Relaxed crystal structures

CrVS3 (R-3), relaxed in r2SCAN:
{"group": "R-3", "cell": {"a": 5.948, "c": 16.96}, "sites": [["Cr", "3a", 0, 0, 0], ["Cr", "3b", 0, 0, 0.5], ["V", "6c", 0, 0, 0.3237], ["S", "18f", 0.3431, -0.0043, 0.2522]]}
